Relaxed crystal structures

BaAlF5 (P21), relaxed in r2SCAN:
{"group": "P2_1", "cell": {"a": 5.257, "b": 9.672, "c": 7.383, "beta": 91.17}, "sites": [["Ba", "2a", 0.0147, 0, 0.387], ["Ba", "2a", 0.4856, 0.3459, 0.1401], ["Al", "2a", 0.017, 0.6308, 0.0758], ["Al", "2a", 0.4745, 0.2356, 0.6311], ["F", "2a", 0.0128, 0.7593, 0.9019], ["F", "2a", 0.0475, 0.5141, 0.2585], ["F", "2a", 0.2, 0.2453, 0.7953], ["F", "2a", 0.2306, 0.5331, 0.9424], ["F", "2a", 0.2496, 0.0497, 0.0307], ["F", "2a", 0.2475, 0.252, 0.448], ["F", "2a", 0.2735, 0.7369, 0.5279], ["F", "2a", 0.2949, 0.7296, 0.1749], ["F", "2a", 0.4407, 0.0555, 0.6376], ["F", "2a", 0.4882, 0.4171, 0.6588]]}
